Relaxed surfaces of PtTi5O12 (F222)

Miller indices refer to the conventional cell with roughly a = 5.4 Å, b = 16.2 Å, c = 9.7 Å. A slab's termination, or an adsorbate's site, needn't be the most stable one. Unless it was free, the lattice is the bulk crystal's, which may come from another functional.

A (131) slab with NH3 added as an adsorbate (H3NO72Pt6Ti30), relaxed in r2SCAN+U with the first 36 atoms held:
112
Lattice="-10.9373 0 0 -4.017 -10.7599 0 0 0 24.2231" pbc="T T F"
O -9.065 -8.864 6.089
O -3.597 -8.864 6.089
O -7.736 -5.354 6.114
O -2.268 -5.354 6.114
O -6.391 -1.622 6.112
O -0.923 -1.622 6.112
O -11.756 -9.895 6.703
O -6.287 -9.895 6.703
O -10.414 -6.387 6.78
O -4.945 -6.387 6.78
O -9.055 -2.675 6.834
O -3.587 -2.675 6.834
Ti -10.586 -8.319 6.895
Ti -5.118 -8.319 6.895
Pt -9.437 -4.647 6.89
Pt -3.969 -4.647 6.89
Ti -7.93 -1.075 6.909
Ti -2.461 -1.075 6.909
O -11.184 -3.959 7.414
O -5.716 -3.959 7.414
O -12.423 -7.65 7.514
O -6.954 -7.651 7.514
Ti -12.169 -5.739 7.518
Ti -6.7 -5.74 7.519
O -9.758 -0.402 7.498
O -4.289 -0.402 7.498
Ti -13.443 -9.24 7.553
Ti -7.974 -9.241 7.553
Ti -10.772 -2.004 7.56
Ti -5.303 -2.004 7.56
O -9.729 -8.624 8.437
O -4.26 -8.625 8.437
O -8.323 -5.065 8.399
O -2.853 -5.064 8.398
O -7.094 -1.359 8.445
O -1.625 -1.359 8.445
O -10.42 -2.228 9.541
O -4.955 -2.233 9.537
O -13.098 -9.389 9.604
O -7.644 -9.392 9.568
O -11.784 -5.795 9.567
O -6.315 -5.791 9.564
Ti -3.801 -8.755 10.404
Ti -9.31 -8.739 10.402
Ti -7.938 -5.188 10.441
Ti -2.474 -5.196 10.445
Pt -6.662 -1.588 10.39
Pt -1.192 -1.586 10.392
O -10.313 -10.387 10.516
O -4.845 -10.387 10.487
O -9.007 -6.83 10.458
O -3.526 -6.843 10.471
O -7.676 -3.295 10.47
O -2.202 -3.298 10.471
O -11.062 -8.108 11.048
O -5.599 -8.109 11.017
O -9.726 -4.521 11.023
O -4.255 -4.534 11.019
Ti -6.614 -9.739 11.075
Ti -10.754 -6.167 11.083
Ti -5.286 -6.188 11.079
Ti -9.469 -2.613 11.132
Ti -3.989 -2.625 11.122
O -8.411 -0.93 11.095
O -2.949 -0.927 11.08
Ti -12.074 -9.753 11.173
O -13.791 -9.128 11.994
O -8.291 -9.093 11.956
O -12.402 -5.564 11.976
O -6.929 -5.572 11.97
O -11.064 -2.001 12.037
O -5.6 -2.036 12.02
O -4.796 -6.362 13.036
O -10.265 -6.323 13.03
O -11.616 -9.947 13.132
O -6.134 -9.945 13.069
O -8.98 -2.781 13.065
O -3.5 -2.797 13.053
Pt -7.859 -9.31 13.949
Pt -13.338 -9.321 13.994
Ti -11.932 -5.723 14.042
Ti -6.448 -5.711 14.032
Ti -5.187 -2.114 14.04
O -4.858 -0.267 14.036
O -12.923 -7.36 14.068
O -7.446 -7.354 14.076
O -11.675 -3.803 14.1
O -6.2 -3.807 14.069
Ti -10.653 -2.146 14.089
O -10.36 -0.262 14.164
Ti -9.322 -6.679 14.516
Ti -3.864 -6.703 14.536
Ti -8.034 -3.136 14.542
Ti -5.32 -10.292 14.644
Ti -2.585 -3.132 14.551
O -8.211 -5.091 14.739
O -2.754 -5.097 14.742
Ti -10.749 -10.297 14.793
O -4.125 -8.663 14.82
O -9.564 -8.633 14.752
O -6.921 -1.513 14.783
O -1.468 -1.498 14.78
O -10.791 -6.14 15.436
O -5.319 -6.118 15.439
O -9.512 -2.614 15.468
O -4.062 -2.576 15.455
O -6.788 -9.76 15.608
O -12.246 -9.707 15.626
H -8.72 -10.363 16.644
N -9.714 -10.552 16.776
H -5.783 -0.735 17.14
H -10.063 -9.91 17.479

A (131) slab with NH3 added as an adsorbate (H3NO72Pt6Ti30), relaxed in r2SCAN+U with the first 36 atoms held:
112
Lattice="-10.9373 0 0 -4.017 -10.7599 0 0 0 24.2231" pbc="T T F"
O -12.359 -9.663 6.089
O -6.891 -9.663 6.089
O -10.964 -6.07 6.245
O -5.496 -6.07 6.245
O -9.691 -2.564 6.227
O -4.223 -2.564 6.227
O -9.698 -8.625 6.862
O -4.229 -8.625 6.862
O -8.348 -5.051 6.906
O -2.88 -5.051 6.906
O -7.055 -1.457 6.869
O -1.587 -1.457 6.869
Ti -10.904 -10.25 6.982
Ti -5.435 -10.249 6.982
Ti -9.477 -6.642 7.067
Ti -4.009 -6.641 7.067
Ti -8.179 -3.084 7.06
Ti -2.71 -3.084 7.06
O -13.065 -7.309 7.631
O -7.597 -7.308 7.632
O -11.82 -3.755 7.628
O -6.351 -3.755 7.628
O -10.481 -0.221 7.568
O -5.013 -0.221 7.568
Pt -13.475 -9.267 7.737
Pt -8.007 -9.266 7.737
Ti -12.092 -5.673 7.705
Ti -6.623 -5.673 7.705
Ti -10.804 -2.094 7.662
Ti -5.335 -2.094 7.662
O -11.726 -9.915 8.57
O -6.257 -9.915 8.57
O -10.362 -6.329 8.603
O -4.893 -6.329 8.604
O -9.063 -2.736 8.587
O -3.594 -2.736 8.587
O -11.143 -1.983 9.648
O -13.877 -9.094 9.717
O -8.411 -9.095 9.723
O -12.483 -5.538 9.712
O -7.016 -5.531 9.717
O -5.698 -1.979 9.669
Ti -9.524 -2.602 10.516
Ti -4.094 -2.592 10.531
Ti -12.17 -9.721 10.583
Ti -6.709 -9.721 10.585
O -11.149 -8.08 10.638
O -5.686 -8.078 10.635
Ti -10.822 -6.14 10.58
Ti -5.355 -6.136 10.583
O -9.797 -4.501 10.637
O -4.343 -4.496 10.643
O -8.508 -0.9 10.616
O -3.047 -0.896 10.578
O -10.412 -10.357 11.204
O -4.941 -10.362 11.172
Ti -3.924 -8.71 11.239
O -9.082 -6.803 11.213
O -3.614 -6.8 11.207
Ti -2.533 -5.167 11.243
O -7.763 -3.272 11.239
O -2.295 -3.273 11.192
Ti -9.383 -8.714 11.257
Ti -7.997 -5.175 11.256
Pt -6.751 -1.56 11.325
Pt -1.288 -1.567 11.255
O -7.725 -9.351 12.115
O -13.198 -9.333 12.1
O -11.863 -5.753 12.114
O -6.39 -5.765 12.123
O -10.537 -2.232 12.126
O -5.041 -2.215 12.164
O -9.825 -8.576 13.21
O -4.373 -8.58 13.198
O -1.769 -1.33 13.155
O -8.414 -5.075 13.297
O -2.953 -5.035 13.294
O -7.195 -1.321 13.251
Ti -13.605 -9.189 14.134
Ti -10.895 -1.941 14.085
O -9.902 -0.347 14.123
Ti -8.143 -9.187 14.185
O -12.6 -7.582 14.196
O -7.119 -7.59 14.233
Ti -5.479 -1.931 14.161
O -4.447 -0.344 14.216
Ti -12.375 -5.676 14.269
Ti -6.892 -5.676 14.287
O -11.351 -3.915 14.327
O -5.876 -3.909 14.343
Ti -5.265 -8.267 14.707
Ti -10.741 -8.25 14.702
Pt -9.606 -4.6 14.744
Ti -2.601 -1.035 14.691
Pt -4.124 -4.589 14.769
O -9.206 -2.64 14.761
O -3.724 -2.621 14.829
O -6.421 -9.855 14.927
O -11.893 -9.828 14.921
O -10.573 -6.338 14.885
O -5.086 -6.34 14.889
Ti -8.099 -1.007 14.855
O -1.056 -1.528 15.532
O -9.258 -8.808 15.6
O -3.773 -8.849 15.582
O -6.543 -1.564 15.616
O -7.93 -5.27 15.662
O -2.451 -5.279 15.663
H -10.059 -0.785 16.821
N -9.043 -0.799 16.896
H -12.776 -10.7 17.354
H -8.78 -1.576 17.49

A (131) slab with NH3 added as an adsorbate (H3NO72Pt6Ti30), relaxed in r2SCAN+U with the first 36 atoms held:
112
Lattice="-10.9373 0 0 -4.017 -10.7599 0 0 0 24.2231" pbc="T T F"
O -9.065 -8.864 6.089
O -3.597 -8.864 6.089
O -7.736 -5.354 6.114
O -2.268 -5.354 6.114
O -6.391 -1.622 6.112
O -0.923 -1.622 6.112
O -11.756 -9.895 6.703
O -6.287 -9.895 6.703
O -10.414 -6.387 6.78
O -4.945 -6.387 6.78
O -9.055 -2.675 6.834
O -3.587 -2.675 6.834
Ti -10.586 -8.319 6.895
Ti -5.118 -8.319 6.895
Pt -9.437 -4.647 6.89
Pt -3.969 -4.647 6.89
Ti -7.93 -1.075 6.909
Ti -2.461 -1.075 6.909
O -11.184 -3.959 7.414
O -5.716 -3.959 7.414
O -12.423 -7.65 7.514
O -6.954 -7.651 7.514
Ti -12.169 -5.739 7.518
Ti -6.7 -5.74 7.519
O -9.758 -0.402 7.498
O -4.289 -0.402 7.498
Ti -13.443 -9.24 7.553
Ti -7.974 -9.241 7.553
Ti -10.772 -2.004 7.56
Ti -5.303 -2.004 7.56
O -9.729 -8.624 8.437
O -4.26 -8.625 8.437
O -8.323 -5.065 8.399
O -2.853 -5.064 8.398
O -7.094 -1.359 8.445
O -1.625 -1.359 8.445
O -10.423 -2.229 9.539
O -4.953 -2.242 9.54
O -13.11 -9.386 9.568
O -7.641 -9.383 9.575
O -11.782 -5.791 9.556
O -6.3 -5.794 9.594
Ti -9.305 -8.738 10.409
Ti -3.841 -8.737 10.403
Ti -7.903 -5.198 10.444
Ti -2.472 -5.189 10.435
Pt -6.66 -1.59 10.392
Pt -1.194 -1.587 10.39
O -10.316 -10.388 10.485
O -4.86 -10.383 10.479
O -8.99 -6.835 10.465
O -3.525 -6.84 10.494
O -7.669 -3.297 10.479
O -2.208 -3.295 10.475
O -11.068 -8.105 11.018
O -5.596 -8.11 11.049
O -9.723 -4.522 11.015
Ti -12.089 -9.748 11.077
Ti -6.627 -9.749 11.09
Ti -10.738 -6.16 11.065
O -4.249 -4.53 11.051
Ti -9.466 -2.623 11.128
Ti -4.001 -2.617 11.133
O -8.412 -0.928 11.078
O -2.953 -0.928 11.071
Ti -5.27 -6.178 11.17
O -13.784 -9.163 11.956
O -8.318 -9.126 11.974
O -6.931 -5.561 11.996
O -12.379 -5.547 11.956
O -11.058 -1.998 12.031
O -5.598 -2.01 12.038
O -10.251 -6.348 13.017
O -6.157 -9.97 13.063
O -11.601 -9.94 13.069
O -4.802 -6.353 13.107
O -8.969 -2.785 13.063
O -3.506 -2.763 13.064
Pt -13.333 -9.323 13.952
Pt -7.86 -9.322 13.984
O -12.937 -7.357 13.965
Ti -11.942 -5.736 13.986
O -7.456 -7.363 14.074
Ti -6.423 -5.747 14.062
O -11.662 -3.81 14.068
O -6.193 -3.811 14.118
Ti -10.64 -2.156 14.078
Ti -5.183 -2.15 14.092
O -10.327 -0.278 14.158
O -4.887 -0.261 14.155
Ti -9.332 -6.682 14.523
Ti -8.037 -3.149 14.549
Ti -2.558 -3.126 14.538
Ti -10.778 -10.289 14.638
Ti -5.308 -10.306 14.623
Ti -3.821 -6.704 14.71
O -8.23 -5.103 14.737
O -2.738 -5.084 14.728
O -9.566 -8.666 14.803
O -4.123 -8.698 14.75
O -6.936 -1.492 14.777
O -1.451 -1.511 14.778
O -10.832 -6.168 15.414
O -5.353 -6.132 15.507
O -9.515 -2.635 15.468
O -4.038 -2.617 15.467
O -12.212 -9.667 15.604
O -6.724 -9.726 15.604
H -13.192 -7.948 16.62
N -2.899 -7.161 16.716
H -13.311 -6.383 17.099
H -3.616 -7.419 17.386

A (131) slab with NH3 added as an adsorbate (H3NO72Pt6Ti30), relaxed in r2SCAN+U with the first 36 atoms held:
112
Lattice="-10.9373 0 0 -4.017 -10.7599 0 0 0 24.2231" pbc="T T F"
O -12.359 -9.663 6.089
O -6.891 -9.663 6.089
O -10.964 -6.07 6.245
O -5.496 -6.07 6.245
O -9.691 -2.564 6.227
O -4.223 -2.564 6.227
O -9.698 -8.625 6.862
O -4.229 -8.625 6.862
O -8.348 -5.051 6.906
O -2.88 -5.051 6.906
O -7.055 -1.457 6.869
O -1.587 -1.457 6.869
Ti -10.904 -10.25 6.982
Ti -5.435 -10.249 6.982
Ti -9.477 -6.642 7.067
Ti -4.009 -6.641 7.067
Ti -8.179 -3.084 7.06
Ti -2.71 -3.084 7.06
O -13.065 -7.309 7.631
O -7.597 -7.308 7.632
O -11.82 -3.755 7.628
O -6.351 -3.755 7.628
O -10.481 -0.221 7.568
O -5.013 -0.221 7.568
Pt -13.475 -9.267 7.737
Pt -8.007 -9.266 7.737
Ti -12.092 -5.673 7.705
Ti -6.623 -5.673 7.705
Ti -10.804 -2.094 7.662
Ti -5.335 -2.094 7.662
O -11.726 -9.915 8.57
O -6.257 -9.915 8.57
O -10.362 -6.329 8.603
O -4.893 -6.329 8.604
O -9.063 -2.736 8.587
O -3.594 -2.736 8.587
O -11.148 -1.986 9.647
O -13.875 -9.098 9.717
O -8.415 -9.09 9.728
O -12.48 -5.53 9.712
O -7.017 -5.547 9.739
O -5.678 -1.973 9.664
Ti -10.784 -6.145 10.53
Ti -9.532 -2.606 10.519
Ti -4.069 -2.582 10.534
Ti -12.177 -9.722 10.582
Ti -6.708 -9.708 10.586
O -11.146 -8.082 10.631
O -5.697 -8.076 10.639
Ti -5.42 -6.13 10.567
O -4.333 -4.494 10.636
O -8.497 -0.898 10.582
O -3.043 -0.898 10.589
O -9.819 -4.503 10.654
O -10.41 -10.362 11.198
O -4.945 -10.352 11.164
Ti -3.917 -8.693 11.242
O -9.091 -6.805 11.234
O -3.607 -6.806 11.183
Ti -2.586 -5.172 11.21
O -7.758 -3.274 11.196
O -2.288 -3.275 11.222
Ti -9.389 -8.722 11.27
Pt -6.749 -1.565 11.286
Pt -1.275 -1.556 11.263
Ti -8.016 -5.16 11.408
O -13.202 -9.347 12.104
O -7.729 -9.343 12.122
O -11.869 -5.803 12.113
O -6.358 -5.763 12.146
O -10.504 -2.181 12.124
O -5.05 -2.216 12.161
O -9.848 -8.603 13.236
O -4.372 -8.566 13.194
O -7.237 -1.344 13.193
O -1.753 -1.307 13.158
O -2.949 -5.108 13.303
O -8.465 -5.006 13.284
Ti -12.188 -5.701 14.001
O -11.329 -3.94 14.132
Ti -10.915 -2.013 14.126
Ti -13.625 -9.195 14.158
Ti -8.146 -9.166 14.189
O -12.573 -7.581 14.172
O -7.154 -7.557 14.243
Ti -5.45 -1.928 14.157
O -9.918 -0.357 14.163
O -4.451 -0.338 14.209
Ti -6.981 -5.633 14.298
O -5.846 -3.922 14.343
Ti -10.751 -8.287 14.748
Ti -5.274 -8.213 14.692
Ti -8.101 -1.025 14.722
Ti -2.591 -0.998 14.684
Pt -4.105 -4.579 14.768
O -3.722 -2.608 14.826
O -6.417 -9.833 14.911
O -10.558 -6.363 14.907
O -5.107 -6.308 14.874
O -11.919 -9.855 14.961
Pt -9.632 -4.584 15.022
O -9.235 -2.597 14.961
O -1.102 -1.608 15.536
O -9.25 -8.818 15.623
O -3.784 -8.791 15.574
O -2.369 -5.249 15.643
O -6.569 -1.559 15.563
O -7.904 -5.261 15.767
H -1.862 -4.586 16.153
N -10.643 -4.329 16.731
H -10.459 -3.369 17.022
H -10.145 -4.902 17.412

A (131) slab with NH3 added as an adsorbate (H3NO72Pt6Ti30), relaxed in r2SCAN+U with the first 36 atoms held:
112
Lattice="-10.9373 0 0 -4.017 -10.7599 0 0 0 24.2231" pbc="T T F"
O -12.359 -9.663 6.089
O -6.891 -9.663 6.089
O -10.964 -6.07 6.245
O -5.496 -6.07 6.245
O -9.691 -2.564 6.227
O -4.223 -2.564 6.227
O -9.698 -8.625 6.862
O -4.229 -8.625 6.862
O -8.348 -5.051 6.906
O -2.88 -5.051 6.906
O -7.055 -1.457 6.869
O -1.587 -1.457 6.869
Ti -10.904 -10.25 6.982
Ti -5.435 -10.249 6.982
Ti -9.477 -6.642 7.067
Ti -4.009 -6.641 7.067
Ti -8.179 -3.084 7.06
Ti -2.71 -3.084 7.06
O -13.065 -7.309 7.631
O -7.597 -7.308 7.632
O -11.82 -3.755 7.628
O -6.351 -3.755 7.628
O -10.481 -0.221 7.568
O -5.013 -0.221 7.568
Pt -13.475 -9.267 7.737
Pt -8.007 -9.266 7.737
Ti -12.092 -5.673 7.705
Ti -6.623 -5.673 7.705
Ti -10.804 -2.094 7.662
Ti -5.335 -2.094 7.662
O -11.726 -9.915 8.57
O -6.257 -9.915 8.57
O -10.362 -6.329 8.603
O -4.893 -6.329 8.604
O -9.063 -2.736 8.587
O -3.594 -2.736 8.587
O -11.144 -1.984 9.644
O -13.872 -9.097 9.719
O -8.409 -9.085 9.727
O -12.483 -5.533 9.7
O -7.025 -5.543 9.75
O -5.678 -1.981 9.661
Ti -9.523 -2.609 10.511
Ti -4.069 -2.598 10.532
Ti -12.17 -9.726 10.581
Ti -6.706 -9.713 10.586
O -11.142 -8.087 10.634
O -5.693 -8.074 10.645
Ti -10.811 -6.144 10.567
Ti -5.399 -6.13 10.579
O -4.345 -4.497 10.642
O -8.486 -0.902 10.578
O -3.044 -0.899 10.587
O -9.812 -4.499 10.66
O -10.402 -10.365 11.191
O -4.942 -10.354 11.163
Ti -3.914 -8.698 11.242
O -9.09 -6.803 11.242
O -3.614 -6.806 11.19
Ti -2.552 -5.179 11.217
O -7.756 -3.276 11.218
O -2.286 -3.274 11.2
Ti -9.384 -8.718 11.264
Pt -6.738 -1.568 11.285
Pt -1.276 -1.556 11.254
Ti -8.015 -5.169 11.364
O -13.198 -9.356 12.104
O -7.724 -9.352 12.121
O -11.886 -5.798 12.095
O -10.497 -2.165 12.111
O -6.384 -5.763 12.154
O -5.043 -2.22 12.165
O -9.83 -8.6 13.229
O -4.362 -8.584 13.199
O -7.216 -1.336 13.189
O -1.742 -1.317 13.159
O -2.956 -5.069 13.278
O -8.479 -5.017 13.338
O -11.266 -3.937 14.113
Ti -10.897 -2.016 14.088
Ti -13.607 -9.198 14.157
Ti -8.135 -9.19 14.19
O -12.563 -7.598 14.176
O -7.132 -7.578 14.245
Ti -12.296 -5.675 14.155
Ti -5.436 -1.959 14.16
O -9.899 -0.367 14.176
O -4.43 -0.357 14.215
Ti -6.942 -5.655 14.296
O -5.854 -3.929 14.356
Ti -10.738 -8.276 14.729
Ti -5.261 -8.241 14.698
Ti -8.074 -1.017 14.712
Ti -2.576 -1.024 14.692
Pt -4.09 -4.6 14.77
O -3.709 -2.625 14.83
O -6.403 -9.856 14.926
O -5.089 -6.329 14.875
O -9.202 -2.612 14.928
O -11.897 -9.856 14.958
O -10.556 -6.359 14.951
Pt -9.582 -4.601 14.977
O -1.078 -1.643 15.536
O -9.242 -8.829 15.615
O -3.769 -8.804 15.581
O -2.342 -5.226 15.598
O -6.557 -1.565 15.566
O -7.878 -5.294 15.773
H -11.551 -4.53 16.637
N -10.57 -4.24 16.735
H -10.558 -3.24 16.925
H -10.125 -4.744 17.495
